Relaxed point defects in SnTa2O6 (C2/c)

Each is one defect in a periodic cell, named by the atoms that it adds and removes. Nearby atoms may have rearranged, and its site needn't be the most stable one. Unless it was free, the lattice is the bulk crystal's, which may come from another functional.

Ta in place of one Sn atom (O48Sn7Ta17, charge +2, atomic moments summing to 0.7 μB), loosely relaxed in r2SCAN:
72
Lattice="8.5167 2.4353 5.527 8.7473 2.4353 -5.5821 0.1153 9.7411 -5.5546" pbc="T T T"
O 6.345 9.55 -7.976
Sn 8.775 6.181 -6.955
Sn 8.761 11.018 -6.787
Ta 5.86 8.499 -6.513
O 12.497 11.879 -6.458
O 3.939 9.446 -6.409
O 7.526 7.723 -6.091
O 11.216 9.54 -5.989
O 6.259 5.095 -5.181
O 6.276 9.962 -5.189
O 14.854 12.411 -5.227
O 9.981 6.931 -5.066
O 1.468 9.396 -5.091
O 9.986 11.816 -5.101
O 13.575 10.064 -4.783
Ta 11.652 6.144 -4.679
O 4.979 7.622 -4.735
Ta 11.648 10.959 -4.707
Ta 3.175 8.483 -4.65
Ta 8.725 3.007 -4.202
Sn 8.714 8.418 -4.192
Ta 14.27 13.37 -3.752
Ta 5.811 6.086 -3.664
Ta 14.411 8.572 -3.741
Ta 5.762 10.992 -3.723
O 12.477 12.481 -3.658
O 3.85 5.184 -3.615
O 12.493 7.631 -3.643
O 3.866 10.058 -3.622
O 16.074 9.361 -3.356
O 7.345 2.103 -3.278
O 7.462 6.915 -3.319
O 11.2 5.112 -3.197
O 2.561 7.537 -3.176
O 11.176 9.956 -3.201
O 9.812 2.937 -2.502
O 6.22 4.649 -2.401
O 14.837 7.089 -2.416
O 6.204 9.559 -2.41
O 1.302 5.266 -2.273
O 9.953 7.696 -2.284
O 4.865 2.126 -1.951
O 13.505 4.565 -1.955
O 4.898 7 -1.973
O 13.544 9.442 -1.995
Ta 11.611 3.656 -1.923
Ta 2.966 6.039 -1.888
Ta 11.616 8.489 -1.915
Ta 2.953 1.205 -1.836
Sn 8.661 11.006 -1.62
Sn 8.672 6.181 -1.405
Ta 5.707 3.611 -0.909
Ta 14.344 6.09 -0.937
O 12.478 6.984 -0.868
Ta 5.719 8.49 -0.946
O 3.788 4.566 -0.842
O 7.365 2.809 -0.494
O 7.384 7.719 -0.549
O 2.444 2.237 -0.376
O 11.109 4.666 -0.449
O 16.141 5.355 -0.364
O 11.144 9.537 -0.429
O 6.131 5.071 0.375
O 9.888 6.929 0.478
O 4.821 2.746 0.814
O 13.462 5.18 0.783
Ta 11.543 6.129 0.884
Sn 8.606 3.633 1.375
Sn 8.604 8.438 1.357
O 7.308 2.094 2.284
O 11.068 5.065 2.345
O 9.823 2.819 3.229

Sn in place of one O atom (O47Sn9Ta16, charge +2), loosely relaxed in r2SCAN:
72
Lattice="8.5167 2.4353 5.527 8.7473 2.4353 -5.5821 0.1153 9.7411 -5.5546" pbc="T T T"
O 7.549 11.796 -8.931
O 6.326 9.529 -7.95
Sn 8.768 6.114 -6.964
Sn 8.772 10.984 -7.011
Ta 5.828 8.451 -6.501
O 12.531 11.841 -6.432
O 3.949 9.444 -6.347
O 7.505 7.677 -6.119
O 11.201 9.52 -5.964
O 6.239 5.052 -5.16
O 6.355 9.92 -5.17
O 14.868 12.364 -5.209
O 9.975 6.899 -5.063
O 10.003 11.845 -5.116
O 1.339 9.315 -4.892
O 4.93 7.597 -4.754
O 13.583 10.017 -4.788
Ta 11.628 6.084 -4.707
Ta 11.632 11.007 -4.697
Ta 3.049 8.476 -4.64
Sn 8.714 8.502 -4.319
Sn 8.783 3.632 -4.047
Ta 14.378 8.531 -3.775
Ta 5.626 10.858 -3.764
Ta 5.766 6.111 -3.681
Ta 14.408 13.398 -3.709
O 3.859 5.153 -3.576
O 12.471 7.587 -3.638
O 3.818 10.005 -3.583
O 12.464 12.467 -3.624
O 7.396 7.009 -3.38
O 16.071 9.267 -3.346
O 11.152 5.028 -3.228
O 2.539 7.451 -3.173
O 11.204 9.948 -3.218
O 6.234 4.692 -2.375
O 14.78 7.016 -2.437
O 6.206 9.556 -2.399
O 1.304 5.2 -2.256
O 9.915 7.785 -2.339
O 9.852 2.918 -2.191
O 9.936 12.33 -2.073
O 4.871 2.122 -1.988
O 13.443 4.562 -1.954
O 4.872 6.995 -1.968
Ta 11.602 8.485 -1.957
O 13.542 9.401 -1.991
Ta 2.902 1.096 -1.888
Ta 11.628 3.625 -1.881
Ta 2.955 6.037 -1.835
Sn 8.606 6.276 -1.643
Ta 5.681 3.575 -0.958
Sn 8.812 10.747 -0.96
Ta 14.237 6.029 -0.861
Ta 5.716 8.485 -0.932
O 3.807 4.549 -0.819
O 16.001 5.262 -0.8
O 12.38 7.011 -0.841
O 7.359 2.759 -0.6
O 7.372 7.649 -0.563
O 11.045 9.599 -0.481
O 2.487 2.221 -0.424
O 11.15 4.64 -0.378
Sn 8.941 4.102 0.358
O 6.163 4.994 0.399
O 9.89 6.919 0.489
O 4.837 2.688 0.808
O 13.444 5.165 0.811
Ta 11.535 6.144 0.945
Sn 8.585 8.342 1.406
O 10.969 4.999 2.33
Sn 7.61 3.049 2.569

Sn in place of one O atom (O47Sn9Ta16, charge +4), loosely relaxed in r2SCAN:
72
Lattice="8.5167 2.4353 5.527 8.7473 2.4353 -5.5821 0.1153 9.7411 -5.5546" pbc="T T T"
O 7.562 11.814 -8.964
O 6.348 9.591 -7.908
Sn 8.757 10.931 -7.435
Sn 8.763 6.184 -6.962
Ta 5.832 8.47 -6.497
O 3.915 9.403 -6.354
O 12.511 11.893 -6.416
O 7.529 7.727 -6.038
O 11.209 9.526 -5.926
O 6.222 5.047 -5.167
O 14.876 12.37 -5.205
O 10.01 6.923 -5.06
O 6.202 9.94 -5.113
O 1.336 9.286 -5.045
O 10.038 11.851 -4.966
O 13.601 10.036 -4.782
Ta 11.679 6.096 -4.668
O 4.923 7.584 -4.731
Ta 2.985 8.358 -4.689
Ta 11.746 10.966 -4.675
Sn 8.135 11.167 -4.37
Sn 8.742 3.636 -4.269
Sn 8.748 8.312 -4.226
Ta 14.447 8.518 -3.755
Ta 14.372 13.428 -3.759
Ta 5.795 6.109 -3.672
Ta 5.337 10.832 -3.657
O 3.877 5.184 -3.562
O 12.504 7.617 -3.648
O 3.688 9.98 -3.605
O 12.518 12.469 -3.612
O 7.46 6.953 -3.328
O 16.09 9.346 -3.326
O 11.186 9.966 -3.189
O 11.222 5.081 -3.144
O 2.521 7.467 -3.135
O 14.828 7.081 -2.45
O 6.255 4.665 -2.377
O 9.911 7.725 -2.388
O 6.21 9.587 -2.41
O 9.872 2.863 -2.311
O 1.33 5.233 -2.227
O 4.868 2.165 -1.984
O 13.494 4.531 -1.98
O 4.905 7.006 -1.959
Ta 11.609 8.465 -1.991
O 13.536 9.433 -1.985
Ta 3.049 1.167 -1.814
Ta 11.473 3.658 -1.777
Ta 2.978 6.032 -1.792
Sn 8.629 6.202 -1.438
Sn 8.774 11.076 -1.273
Ta 14.371 6.052 -0.967
Ta 5.773 3.596 -0.909
O 12.382 6.957 -0.881
Ta 5.739 8.499 -0.934
O 3.84 4.539 -0.794
O 7.358 2.569 -0.583
O 16.032 5.257 -0.63
O 7.408 7.725 -0.542
O 11.053 9.449 -0.447
O 2.523 2.221 -0.348
O 10.939 4.619 -0.277
O 6.224 5.04 0.37
O 9.892 6.902 0.531
O 13.436 5.162 0.753
O 4.88 2.725 0.853
Ta 11.632 6.239 0.871
Sn 9.241 4.183 1.429
Sn 8.604 8.404 1.383
O 11.04 5.044 2.302
O 9.858 2.903 3.293

Sn in place of one O atom (O47Sn9Ta16, charge -2), loosely relaxed in r2SCAN:
72
Lattice="8.5167 2.4353 5.527 8.7473 2.4353 -5.5821 0.1153 9.7411 -5.5546" pbc="T T T"
O 7.622 11.715 -8.783
O 6.321 9.563 -7.967
Sn 8.759 6.129 -6.945
Sn 8.719 11.016 -6.944
Ta 5.842 8.558 -6.465
O 12.537 11.857 -6.418
O 3.967 9.478 -6.321
O 7.492 7.662 -6.121
O 11.224 9.584 -6.005
O 6.254 5.025 -5.205
O 10.053 11.939 -5.163
O 14.905 12.331 -5.208
O 9.966 6.909 -5.071
O 6.27 9.887 -5.133
O 1.337 9.353 -4.998
O 4.9 7.569 -4.773
O 13.56 10.048 -4.782
Ta 11.624 6.072 -4.7
Ta 3.048 8.549 -4.682
Ta 11.626 11.063 -4.67
Sn 8.696 8.496 -4.283
Sn 8.678 3.57 -4.117
Ta 5.766 6.079 -3.773
Ta 14.446 13.453 -3.786
O 12.474 7.567 -3.658
Ta 14.382 8.56 -3.692
O 12.588 12.5 -3.683
O 3.866 5.166 -3.615
O 3.719 9.971 -3.561
Ta 5.708 10.993 -3.622
O 7.392 6.988 -3.379
O 16.096 9.273 -3.352
O 11.169 9.887 -3.293
O 11.125 5.021 -3.233
O 2.502 7.434 -3.241
O 6.204 4.714 -2.39
O 14.774 7.225 -2.352
O 6.125 9.518 -2.366
O 10.299 12.298 -2.356
O 9.842 2.805 -2.262
O 9.908 7.773 -2.339
O 1.311 5.199 -2.226
O 4.957 2.169 -2.021
O 13.358 4.527 -1.971
O 4.857 6.985 -1.99
O 13.472 9.501 -2.021
Ta 3.021 1.199 -1.921
Ta 11.539 3.564 -1.889
Ta 2.949 6.077 -1.873
Ta 11.611 8.498 -1.941
Sn 8.643 6.215 -1.6
Ta 14.403 5.916 -1.027
Ta 5.672 3.644 -0.927
O 12.431 6.994 -0.901
Ta 5.693 8.408 -0.914
O 3.797 4.575 -0.84
Sn 8.562 10.605 -0.801
O 7.395 2.892 -0.646
O 7.34 7.566 -0.551
O 11.094 4.686 -0.452
O 11.055 9.587 -0.511
O 2.426 2.251 -0.444
O 15.897 5.092 -0.169
O 6.157 5.017 0.428
O 9.933 7.025 0.457
Sn 8.725 4.151 0.664
O 4.79 2.693 0.769
O 13.43 5.162 0.758
Ta 11.567 6.163 0.83
Sn 8.615 8.405 1.416
O 11.056 5.078 2.286
Sn 7.806 2.458 2.581

Sn in place of one O atom (O47Sn9Ta16, charge +3, atomic moments summing to 0.7 μB), loosely relaxed in r2SCAN:
72
Lattice="8.5167 2.4353 5.527 8.7473 2.4353 -5.5821 0.1153 9.7411 -5.5546" pbc="T T T"
O 7.546 11.787 -8.938
O 6.325 9.527 -7.949
Sn 8.764 10.955 -7.051
Sn 8.774 6.144 -6.954
Ta 5.823 8.445 -6.505
O 3.93 9.431 -6.363
O 12.531 11.854 -6.439
O 7.5 7.676 -6.1
O 11.203 9.519 -5.962
O 6.246 5.048 -5.155
O 6.32 9.927 -5.17
O 14.862 12.368 -5.206
O 9.977 6.902 -5.076
O 10.014 11.843 -5.14
O 1.342 9.304 -4.909
O 13.579 10.019 -4.789
Ta 11.63 6.086 -4.707
O 4.938 7.592 -4.749
Ta 3.047 8.454 -4.657
Ta 11.637 10.996 -4.695
Sn 8.71 8.494 -4.3
Sn 8.778 3.609 -4.074
Ta 14.386 8.532 -3.775
Ta 5.6 10.859 -3.759
Ta 5.777 6.112 -3.673
Ta 14.398 13.396 -3.705
O 3.867 5.157 -3.577
O 12.476 7.585 -3.634
O 3.83 10.013 -3.602
O 12.456 12.462 -3.622
O 7.435 6.969 -3.333
O 16.066 9.287 -3.338
O 11.149 5.031 -3.224
O 2.549 7.46 -3.17
O 11.179 9.94 -3.215
O 6.226 4.691 -2.372
O 14.814 7.013 -2.437
O 6.231 9.583 -2.395
O 1.311 5.21 -2.256
O 9.913 7.738 -2.32
O 9.865 2.904 -2.21
O 9.881 12.393 -2.097
O 4.865 2.12 -1.981
O 13.452 4.562 -1.972
O 4.881 7.006 -1.971
Ta 11.602 8.472 -1.968
O 13.535 9.394 -1.99
Ta 2.899 1.107 -1.888
Ta 11.62 3.634 -1.886
Ta 2.965 6.041 -1.83
Sn 8.585 6.309 -1.569
Ta 5.689 3.575 -0.951
Sn 8.808 10.721 -0.958
Ta 14.231 6.038 -0.852
Ta 5.705 8.506 -0.935
O 3.814 4.551 -0.816
O 15.979 5.239 -0.798
O 12.378 6.999 -0.842
O 7.396 2.778 -0.636
O 7.372 7.683 -0.551
O 11.042 9.578 -0.481
O 2.493 2.222 -0.42
O 11.094 4.64 -0.379
Sn 8.98 4.057 0.287
O 6.181 4.995 0.401
O 9.873 6.912 0.499
O 4.849 2.698 0.811
O 13.427 5.16 0.798
Ta 11.529 6.158 0.954
Sn 8.586 8.357 1.428
O 10.977 5.004 2.331
Sn 7.655 3.066 2.613

Sn in place of one O atom (O47Sn9Ta16, charge -1, atomic moments summing to 0.7 μB), loosely relaxed in r2SCAN:
72
Lattice="8.5167 2.4353 5.527 8.7473 2.4353 -5.5821 0.1153 9.7411 -5.5546" pbc="T T T"
O 7.563 11.753 -8.88
O 6.312 9.557 -7.956
Sn 8.713 11.016 -7.012
Sn 8.771 6.129 -6.918
Ta 5.839 8.555 -6.436
O 3.915 9.458 -6.359
O 12.526 11.844 -6.436
O 7.494 7.665 -6.127
O 11.216 9.538 -5.993
O 6.268 5.001 -5.196
O 14.889 12.357 -5.217
O 9.975 6.906 -5.077
O 6.25 9.891 -5.127
O 10.037 11.896 -5.147
O 1.328 9.308 -4.942
O 4.901 7.558 -4.77
O 13.569 10.048 -4.778
Ta 11.648 6.096 -4.671
Ta 3.052 8.544 -4.662
Ta 11.626 11.024 -4.702
Sn 8.705 8.502 -4.293
Sn 8.684 3.584 -4.172
Ta 5.772 6.061 -3.767
O 12.473 7.608 -3.655
Ta 14.396 8.56 -3.698
Ta 14.392 13.414 -3.746
O 3.869 5.152 -3.613
O 3.766 10.009 -3.594
Ta 5.714 11.002 -3.575
O 12.496 12.483 -3.647
O 7.393 6.987 -3.397
O 16.105 9.291 -3.361
O 11.134 5.039 -3.219
O 2.527 7.447 -3.212
O 11.162 9.959 -3.244
O 6.205 4.704 -2.38
O 14.794 7.214 -2.368
O 9.921 7.803 -2.353
O 6.134 9.505 -2.356
O 9.832 2.832 -2.26
O 1.313 5.201 -2.248
O 10.013 12.494 -2.132
O 4.911 2.16 -1.996
O 4.863 6.971 -1.982
O 13.484 9.493 -2.013
Ta 2.95 1.188 -1.899
Ta 11.545 3.563 -1.902
O 13.355 4.53 -1.945
Ta 2.967 6.06 -1.873
Ta 11.624 8.52 -1.926
Sn 8.65 6.23 -1.649
Ta 14.41 5.92 -1.047
Ta 5.663 3.623 -0.919
O 12.43 6.997 -0.902
Ta 5.697 8.401 -0.909
O 3.803 4.577 -0.834
Sn 8.558 10.541 -0.763
O 7.385 2.853 -0.642
O 7.355 7.574 -0.572
O 11.049 9.581 -0.479
O 2.476 2.274 -0.431
O 11.095 4.651 -0.435
O 16.051 5.162 -0.41
O 6.16 5.023 0.422
O 9.947 6.99 0.467
Sn 8.735 4.168 0.592
O 13.473 5.151 0.746
O 4.799 2.726 0.804
Ta 11.592 6.144 0.828
Sn 8.649 8.359 1.45
O 11.053 5.058 2.281
Sn 7.927 2.417 2.483

Sn in place of one Ta atom (O48Sn9Ta15, charge -1), loosely relaxed in r2SCAN:
72
Lattice="8.5167 2.4353 5.527 8.7473 2.4353 -5.5821 0.1153 9.7411 -5.5546" pbc="T T T"
O 7.561 11.786 -8.87
O 6.311 9.515 -7.994
Sn 8.786 6.164 -6.981
Sn 8.758 11.049 -6.949
Ta 5.869 8.532 -6.446
O 3.918 9.441 -6.382
O 12.544 11.865 -6.419
O 7.52 7.655 -6.105
O 11.233 9.546 -5.986
O 6.252 5.067 -5.174
O 6.354 9.915 -5.245
O 14.884 12.384 -5.221
O 9.995 6.909 -5.085
O 9.996 11.794 -5.077
O 1.372 9.368 -5.02
O 13.573 10.048 -4.761
Ta 11.669 6.111 -4.68
O 4.961 7.611 -4.741
Ta 3.019 8.555 -4.666
Ta 11.656 10.993 -4.679
Sn 8.711 3.548 -4.216
Sn 8.702 8.425 -4.224
Ta 5.777 6.12 -3.701
Ta 14.402 8.574 -3.717
Sn 5.726 10.989 -3.684
Ta 14.411 13.417 -3.729
O 3.851 5.18 -3.62
O 12.479 7.612 -3.645
O 3.838 10.034 -3.601
O 12.482 12.486 -3.647
O 7.451 6.912 -3.322
O 16.08 9.353 -3.346
O 7.519 11.805 -3.279
O 11.188 5.061 -3.208
O 2.546 7.503 -3.185
O 11.173 9.947 -3.207
O 6.185 4.679 -2.396
O 14.823 7.097 -2.431
O 6.255 9.476 -2.402
O 9.927 2.817 -2.273
O 1.301 5.253 -2.265
O 9.946 7.686 -2.288
O 4.903 2.127 -1.973
O 13.522 4.563 -1.961
O 4.886 6.995 -1.963
O 13.52 9.427 -1.993
Ta 2.971 1.182 -1.875
Ta 11.591 3.609 -1.897
Ta 2.966 6.061 -1.878
Ta 11.614 8.497 -1.906
Sn 8.589 11.041 -1.521
Sn 8.663 6.186 -1.415
Ta 14.35 6.053 -0.953
Ta 5.709 3.622 -0.909
O 3.782 4.57 -0.851
O 12.429 7.001 -0.861
Ta 5.726 8.494 -0.937
O 16.019 5.258 -0.55
O 7.381 2.826 -0.532
O 7.387 7.679 -0.516
O 2.479 2.231 -0.406
O 11.129 4.675 -0.43
O 11.129 9.538 -0.428
O 6.128 5.089 0.378
O 9.882 6.923 0.486
O 4.815 2.788 0.768
O 13.467 5.177 0.789
Ta 11.549 6.12 0.876
Sn 8.564 3.552 1.371
Sn 8.599 8.432 1.353
O 11.076 5.078 2.354
O 9.838 2.813 3.266
